Relaxed structures from a DFT study of an O vacancy near the interface of Al2O3 on Al0.25Ga0.75N(0001)

They can include metastable forms and reference structures, such as a clean host or a free molecule. Learned potentials proposed many of the starting structures, and made any amorphous part.

A periodic cell (Al71Ga56H4N75O78), relaxed in HSE06:
284
Lattice="11.4785 0 0 -0.4415 11.47 0 -0.3357 -0.4538 23.5157" pbc="T T T"
N 3.527 0.918 0.028
N 5.624 3.21 0.052
N 2.577 4.013 0.108
N 11 4.803 0.134
N 7.902 5.518 0.077
N 0.839 10.113 0.052
N 0.392 1.697 0.213
N 8.773 2.414 0.19
N 4.752 6.318 0.178
N 6.963 8.625 0.18
N 3.989 9.368 0.238
N 6.568 0.192 0.328
N 1.774 7.1 0.271
N 10.088 7.857 0.326
N 9.144 10.933 0.344
Al 5.21 1.481 0.745
Ga 2.209 2.202 0.738
Ga 7.404 3.743 0.71
Ga 10.52 3.018 0.782
Ga 4.356 4.502 0.765
Ga 1.269 5.273 0.807
Ga 9.623 6.02 0.823
Ga 6.578 6.793 0.767
Al 3.526 7.603 0.827
Ga 2.596 10.642 0.76
Ga 10.988 11.351 0.813
Al 8.316 0.731 0.902
Ga 0.396 8.374 0.851
Ga 8.705 9.101 0.905
Al 5.702 9.86 0.864
N 5.182 1.407 2.678
N 2.164 2.18 2.703
N 10.53 2.976 2.725
N 7.411 3.735 2.697
N 4.329 4.502 2.718
N 6.536 6.809 2.724
N 3.414 7.574 2.717
N 5.673 9.902 2.747
N 2.563 10.681 2.717
N 8.251 0.689 2.775
N 1.257 5.311 2.753
N 9.629 6.021 2.769
N 0.408 8.319 2.789
N 8.738 9.094 2.82
N 10.96 11.378 2.755
Al 3.45 0.941 3.343
Ga 5.647 3.206 3.328
Ga 2.562 3.984 3.347
Ga 4.764 6.295 3.345
Ga 3.879 9.377 3.344
Al 6.51 0.19 3.35
Ga 0.376 1.701 3.368
Ga 8.744 2.48 3.369
Ga 10.964 4.754 3.387
Ga 7.842 5.515 3.36
Al 1.696 7.055 3.366
Ga 10.083 7.814 3.388
Ga 6.961 8.586 3.407
Ga 0.82 10.124 3.401
Ga 9.172 10.894 3.401
N 6.508 0.175 5.249
N 3.393 0.899 5.256
N 0.302 1.717 5.32
N 8.768 2.469 5.324
N 5.631 3.211 5.28
N 2.533 3.972 5.291
N 10.916 4.701 5.338
N 7.8 5.54 5.309
N 4.783 6.31 5.3
N 1.654 7.034 5.258
N 10.025 7.834 5.333
N 3.83 9.39 5.29
N 0.815 10.127 5.343
N 9.159 10.834 5.349
N 6.973 8.558 5.356
Ga 8.27 0.67 5.942
Ga 5.162 1.426 5.91
Ga 7.398 3.729 5.921
Ga 4.303 4.502 5.893
Ga 1.211 5.252 5.941
Ga 9.593 6.019 5.922
Al 6.516 6.798 5.908
Ga 3.415 7.582 5.899
Ga 0.338 8.324 5.935
Al 8.72 9.079 5.93
Ga 5.616 9.865 5.925
Al 2.54 10.632 5.925
Ga 11.372 -0.087 5.968
Ga 2.083 2.192 5.956
Al 10.489 2.953 5.952
N 4.228 4.479 7.831
N 6.501 6.785 7.793
N 3.397 7.614 7.837
N 8.718 9.081 7.82
N 2.541 10.604 7.82
N -0.1 -0.069 7.922
N 8.246 0.68 7.905
N 5.126 1.434 7.859
N 2.019 2.22 7.931
N 10.461 2.889 7.858
N 7.398 3.681 7.869
N 1.215 5.216 7.899
N 9.588 5.991 7.86
N 0.318 8.307 7.877
N 5.55 9.861 7.875
Ga 5.584 3.223 8.448
Ga 4.709 6.292 8.395
Ga 6.931 8.595 8.433
Ga 6.451 0.178 8.53
Ga 3.359 0.916 8.522
Al 0.285 1.67 8.544
Al 8.709 2.432 8.458
Al 2.519 3.973 8.49
Ga 10.887 4.703 8.506
Ga 7.812 5.499 8.465
Ga 1.652 7.034 8.491
Ga 10.024 7.777 8.494
Al 3.81 9.355 8.473
Ga 0.783 10.089 8.524
Ga 9.158 10.852 8.518
N 8.71 2.441 10.34
N 4.689 6.267 10.299
N 5.539 3.256 10.384
N 2.564 3.996 10.399
N 7.766 5.495 10.416
N 1.648 7.009 10.432
N 10.012 7.729 10.432
N 6.89 8.645 10.365
N 3.78 9.374 10.365
N 6.379 0.178 10.509
N 3.301 0.895 10.488
N 0.225 1.644 10.489
N 10.838 4.661 10.467
N 0.816 10.048 10.478
N 9.153 10.815 10.477
Ga 7.341 3.678 10.917
Ga 6.421 6.811 10.902
Ga 8.22 0.649 11.042
Al 10.392 2.906 11.032
Al 4.3 4.562 10.969
Ga 1.167 5.23 10.981
Ga 3.418 7.55 11.034
Ga 8.683 9.025 11.033
Al 5.53 9.839 10.965
Ga 5.03 1.522 11.093
Ga 1.998 2.242 11.053
Ga 0.316 8.246 11.073
Al 2.512 10.597 11.117
Ga 9.515 5.969 11.156
Ga -0.552 11.241 11.178
H 8.326 0.721 12.57
O 4.64 4.798 12.699
O 6.415 7.164 12.686
O 5.241 9.667 12.669
O 7.224 3.249 12.777
O 0.937 5.171 12.802
O 3.688 7.304 12.843
O 4.52 2.196 12.861
O 1.688 2.56 12.909
O 10.267 2.98 12.861
O 0.202 7.948 12.899
O 8.92 8.715 12.878
O 2.595 10.832 12.92
O 8.991 5.987 13.011
O -0.281 10.6 12.985
Al 5.586 3.502 13.512
Al 7.919 7.374 13.531
Al 8.677 2.741 13.694
Al 0.348 3.684 13.66
Al 5.143 8.088 13.68
Al 10.473 9.046 13.819
Al 4.21 10.616 13.773
Al 3.102 2.446 13.974
Al 3.697 5.815 13.951
Al 0.424 6.538 14.005
Al 1.565 -0.269 14.13
O 5.672 0.353 14.432
O 8.615 1.164 14.554
O 10.859 5.082 14.63
O 6.867 8.504 14.715
O 0.287 0.823 14.832
O 3.529 3.98 14.807
O 2.102 6.309 14.768
Al 9.06 5.473 14.866
O 5.02 6.601 14.937
O 4.204 9.224 14.852
O 2.891 0.991 14.977
O 10.601 7.599 15.03
O 8.527 3.775 15.113
O 9.432 10.094 15.052
Al 10.113 0.351 15.169
O 5.903 3.481 15.222
Al 7.058 0.665 15.301
O 0.797 3.3 15.356
O 1.222 9.995 15.367
Al 7.981 9.407 15.788
Al 6.561 7.088 15.875
Al -0.148 4.624 16.336
Al 0.498 1.826 16.353
Al 4.483 3.937 16.396
O 7.162 10.817 16.433
Al 7.263 3.482 16.477
Al 2.239 6.335 16.517
Al 4.034 9.014 16.542
Al 3.31 0.747 16.677
O 10.278 1.209 16.699
O 6.911 1.704 16.749
O 9.626 5.604 16.732
Al 10.019 7.399 16.793
O 8.282 8.013 16.767
O 2.535 8.06 16.894
Al 1.133 9.232 16.866
O 0.617 6.029 17.015
O 3.973 2.333 17.238
O 5.414 7.976 17.162
O 3.823 10.728 17.231
O 3.315 5.162 17.326
O -0.503 8.825 17.349
O 6.009 4.463 17.412
O 1.648 0.899 17.466
O -0.123 3.272 17.546
O 8.58 3.603 17.799
Al 7.291 0.403 17.857
Al 9.731 2.296 17.981
Al 9.115 5.23 18.515
O 1.706 9.823 18.506
O 8.616 1.042 18.73
O 9.861 7.094 18.779
Al 5.158 7.623 18.882
Al 3.625 2.392 19.007
Al 10.313 9.142 18.972
O 5.899 10.859 18.99
Al 1.567 -0.078 19.086
Al 4.057 10.606 19.148
O 2.214 3.522 19.212
Al 5.995 4.654 19.184
Al 2.996 5.247 19.196
O -0.558 10.872 19.186
Al 0.352 3.38 19.341
O 3.84 8.755 19.257
O 8.733 9.994 19.267
O 3.384 0.63 19.351
O 10.713 4.819 19.434
O 4.72 5.98 19.363
O 1.749 6.555 19.378
O 10.781 1.948 19.468
Al 2.023 8.353 19.549
Al 9.953 0.33 19.631
O 7.644 5.19 19.629
O 5.029 3.219 19.663
Al -0.119 6.546 19.663
Al 7.094 9.747 19.722
O 6.538 8.127 19.785
O 0.168 8.408 19.995
O 1.627 -0.292 21.019
O 3.127 5.03 21.144
O 3.981 10.6 21.131
O 0.613 3.57 21.208
O 9.39 0.542 21.34
O 6.792 1.97 21.301
O 2.111 8.619 21.349
O 3.482 2.216 21.385
O 5.888 4.734 21.442
O 10.824 6.265 21.431
Al 5.35 2.88 21.536
O 9.002 3.763 21.491
Al 7.683 5.095 21.548
O 7.218 9.775 21.5
Al 3.2 0.407 21.601
O 8.057 6.906 21.613
O 4.88 7.612 21.605
O 10.05 9.213 21.636
Al 0.516 9.536 21.605
Al 2.305 3.574 21.743
Al 10.647 4.465 21.745
Al 6.668 8.058 21.736
Al 8.41 2.042 21.819
Al 4.528 5.859 21.816
Al 3.729 8.977 21.882
Al 9.682 7.475 22.014
Al 8.772 10.402 22.044
H 0.039 1.22 22.71
H 6.279 -0.27 22.821
H 1.402 6.67 22.768

A periodic cell (Al71Ga56H4N75O79), relaxed in r2SCAN:
285
Lattice="11.4785 0 0 -0.4415 11.47 0 -0.3357 -0.4538 23.5157" pbc="T T T"
N 3.501 0.912 -0.002
N 5.6 3.199 0.029
N 2.562 4.001 0.087
N 10.98 4.8 0.136
N 7.889 5.513 0.079
N 0.814 10.103 0.056
N 0.373 1.691 0.196
N 8.759 2.411 0.171
N 4.73 6.313 0.197
N 6.939 8.613 0.175
N 3.965 9.356 0.241
N 6.552 0.184 0.309
N 1.758 7.092 0.267
N 10.065 7.852 0.324
N 9.124 10.928 0.325
Al 5.193 1.47 0.72
Ga 2.189 2.195 0.723
Ga 7.391 3.738 0.698
Ga 10.504 3.014 0.771
Ga 4.339 4.492 0.76
Ga 1.256 5.264 0.799
Ga 9.606 6.015 0.828
Ga 6.565 6.781 0.771
Al 3.506 7.595 0.836
Ga 0.375 8.362 0.849
Ga 2.576 10.636 0.754
Ga 10.965 11.346 0.801
Al 8.302 0.729 0.883
Ga 8.685 9.099 0.896
Al 5.684 9.853 0.852
N 5.183 1.403 2.657
N 2.167 2.177 2.69
N 10.534 2.976 2.714
N 7.412 3.734 2.684
N 4.329 4.498 2.712
N 1.262 5.31 2.748
N 6.538 6.807 2.725
N 3.412 7.571 2.721
N 5.674 9.901 2.737
N 2.565 10.679 2.71
N 10.961 11.377 2.743
N 8.253 0.689 2.758
N 9.633 6.02 2.772
N 0.411 8.312 2.787
N 8.739 9.095 2.811
Al 6.514 0.19 3.334
Al 3.456 0.94 3.33
Ga 5.651 3.202 3.315
Ga 2.564 3.982 3.341
Ga 4.766 6.294 3.343
Ga 3.883 9.372 3.341
Ga 0.38 1.7 3.356
Ga 8.75 2.48 3.354
Ga 10.972 4.753 3.383
Ga 7.847 5.512 3.355
Al 1.7 7.051 3.371
Ga 10.086 7.815 3.384
Ga 6.965 8.587 3.4
Ga 0.821 10.121 3.391
Ga 9.177 10.895 3.39
N 6.53 0.178 5.23
N 3.416 0.897 5.242
N 0.326 1.72 5.308
N 8.797 2.476 5.306
N 5.655 3.216 5.268
N 2.554 3.976 5.288
N 10.943 4.706 5.337
N 7.823 5.547 5.304
N 4.805 6.316 5.297
N 1.678 7.035 5.266
N 10.05 7.84 5.329
N 7 8.562 5.348
N 3.851 9.386 5.289
N 0.838 10.125 5.334
N 9.185 10.837 5.339
Ga 8.295 0.678 5.915
Ga 5.188 1.43 5.894
Ga 2.11 2.191 5.942
Al 10.518 2.956 5.943
Ga 7.428 3.735 5.908
Ga 4.329 4.509 5.882
Ga 9.62 6.026 5.916
Al 6.539 6.805 5.902
Ga 3.439 7.581 5.914
Ga 0.362 8.325 5.937
Al 8.746 9.083 5.925
Ga 5.643 9.867 5.91
Al 2.564 10.631 5.916
Ga -0.076 -0.085 5.958
Ga 1.236 5.255 5.952
N 5.173 1.442 7.838
N 10.51 2.897 7.849
N 4.273 4.494 7.818
N 6.538 6.799 7.787
N 8.763 9.086 7.816
N 2.58 10.599 7.81
N -0.044 -0.059 7.913
N 8.295 0.696 7.867
N 2.068 2.222 7.915
N 7.452 3.696 7.854
N 1.26 5.219 7.923
N 9.63 6.008 7.854
N 3.439 7.617 7.866
N 0.361 8.308 7.883
N 5.593 9.868 7.856
Al 8.758 2.438 8.447
Ga 5.637 3.238 8.419
Ga 4.764 6.292 8.415
Ga 6.972 8.607 8.431
Ga 6.513 0.186 8.493
Ga 3.407 0.913 8.496
Al 0.34 1.682 8.539
Al 2.58 3.964 8.478
Ga 10.913 4.712 8.503
Ga 7.852 5.521 8.457
Ga 1.686 7.043 8.517
Ga 10.071 7.786 8.508
Al 3.863 9.371 8.47
Ga 0.827 10.087 8.534
Ga 9.203 10.873 8.486
N 8.778 2.446 10.323
N 5.61 3.278 10.342
N 4.765 6.266 10.333
N 2.653 3.967 10.388
N 7.824 5.531 10.4
N 6.944 8.674 10.361
N 3.858 9.403 10.366
N 9.216 10.861 10.423
N 6.468 0.191 10.453
N 3.382 0.874 10.454
N 0.309 1.67 10.488
N 10.872 4.681 10.47
N 1.694 7.009 10.493
N 10.073 7.748 10.453
N 0.874 10.034 10.495
Ga 7.414 3.706 10.882
Ga 1.228 5.176 10.901
Ga 6.506 6.844 10.949
Ga 5.137 1.517 10.996
Al 10.446 2.912 11.038
Al 4.379 4.546 10.991
Ga 3.497 7.586 10.979
Ga 8.748 9.089 10.989
Al 5.607 9.887 10.97
Ga 8.289 0.668 11.06
Ga 2.106 2.204 11.056
Al 2.57 10.602 11.125
Ga -0.062 -0.208 11.151
Ga 9.544 5.998 11.179
Ga 0.346 8.252 11.162
H 8.355 0.643 12.589
O 4.682 2.144 12.729
O 7.327 3.378 12.702
O 1.111 4.915 12.731
O 6.584 7.283 12.724
O 5.363 9.833 12.703
O 4.707 4.786 12.759
O 3.846 7.474 12.79
O 9.031 8.926 12.81
O 10.375 2.95 12.858
O -0.262 10.622 12.928
O 2.621 10.844 12.934
O 1.906 2.334 12.972
O 9.002 6.081 13.014
O 0.226 7.841 13.052
Al 0.537 3.408 13.605
Al 5.667 3.425 13.583
Al 8.134 7.613 13.559
Al 5.323 8.252 13.691
Al 8.698 2.869 13.763
Al 3.958 6.03 13.812
Al 0.819 6.325 13.775
Al 4.249 10.707 13.805
Al 3.395 2.068 13.983
Al 10.51 9.157 13.95
Al 1.028 11.171 14.135
O 5.466 0.555 14.566
O 8.53 1.299 14.606
O -0.374 5.44 14.678
O 2.383 6.127 14.659
O 6.935 8.519 14.748
O 0.215 0.846 14.834
Al 9.333 5.694 14.812
O 4.103 3.451 14.896
O 5.08 6.745 14.931
O 4.274 9.307 14.863
O 6.657 3.054 15.01
O 9.567 7.613 14.978
O 2.823 0.748 15.066
O 9.055 3.938 15.085
O 0.692 9.695 15.141
O 9.371 10.186 15.102
Al 9.982 0.45 15.192
O 0.803 3.327 15.344
Al 6.825 1.184 15.427
O 7.541 5.847 15.561
Al 7.889 9.569 15.849
Al 6.484 7.209 16.016
Al 7.502 4.104 16.213
Al -0.105 4.708 16.33
Al 0.441 1.855 16.375
Al 2.372 6.3 16.43
O 7.087 10.994 16.407
Al 3.991 9.05 16.536
Al 4.398 3.767 16.624
O 10.232 1.256 16.728
O 2.491 8.076 16.688
Al 3.272 0.706 16.79
O 9.766 5.718 16.848
Al 0.962 9.084 16.764
Al 9.595 7.493 16.871
O 0.804 6.016 16.999
O 7.947 8.186 16.989
O 6.394 1.685 17.062
O 5.278 7.975 17.216
O 5.947 4.457 17.255
O 3.32 5.088 17.32
O 10.792 8.74 17.299
O 3.752 10.685 17.294
O 3.777 2.292 17.41
O 1.558 0.827 17.456
O -0.133 3.319 17.534
O 8.543 3.716 17.708
Al 7.136 0.424 17.895
Al 9.619 2.347 17.958
O 1.553 9.719 18.382
Al 9.112 5.266 18.552
O 8.524 1.082 18.709
O 9.719 7.143 18.906
Al 5.073 7.605 18.937
Al 1.495 -0.159 19.036
Al 5.976 4.613 19.045
Al 10.242 9.134 18.987
O 5.847 10.786 19.038
Al 3.554 2.341 19.204
Al 2.941 5.233 19.21
Al 4.05 10.573 19.195
O -0.634 10.868 19.155
Al 0.294 3.383 19.33
O 2.157 3.527 19.27
O 4.685 5.933 19.329
O 3.741 8.735 19.28
O 8.681 10.009 19.26
O 3.304 0.536 19.378
O 10.682 1.987 19.445
O 10.682 4.845 19.45
O 1.708 6.551 19.402
Al 9.874 0.35 19.578
O 7.581 5.17 19.601
Al 1.946 8.344 19.553
O 5.011 3.233 19.659
Al -0.171 6.564 19.687
Al 7.062 9.692 19.704
O 6.489 8.077 19.796
O 0.118 8.407 19.985
O 1.565 -0.347 20.998
O 0.55 3.542 21.218
O 3.09 5.03 21.158
O 3.951 10.568 21.155
O 9.362 0.537 21.315
O 6.774 1.954 21.287
O 3.423 2.193 21.286
O 2.053 8.598 21.362
Al 5.364 2.904 21.528
O 8.968 3.772 21.474
O 5.856 4.729 21.498
Al 7.639 5.087 21.534
O 10.812 6.268 21.456
O 7.194 9.744 21.49
Al 3.141 0.365 21.572
O 8.024 6.885 21.608
O 4.833 7.587 21.595
O 10.016 9.201 21.629
Al 0.464 9.514 21.623
Al 2.249 3.571 21.72
Al 6.632 8.036 21.736
Al 8.397 2.036 21.793
Al 10.612 4.467 21.755
Al 4.495 5.838 21.841
Al 3.679 8.946 21.89
Al 9.643 7.465 22.011
Al 8.74 10.399 22.02
H 0.017 1.216 22.69
H 6.263 -0.283 22.8
H 1.386 6.664 22.762
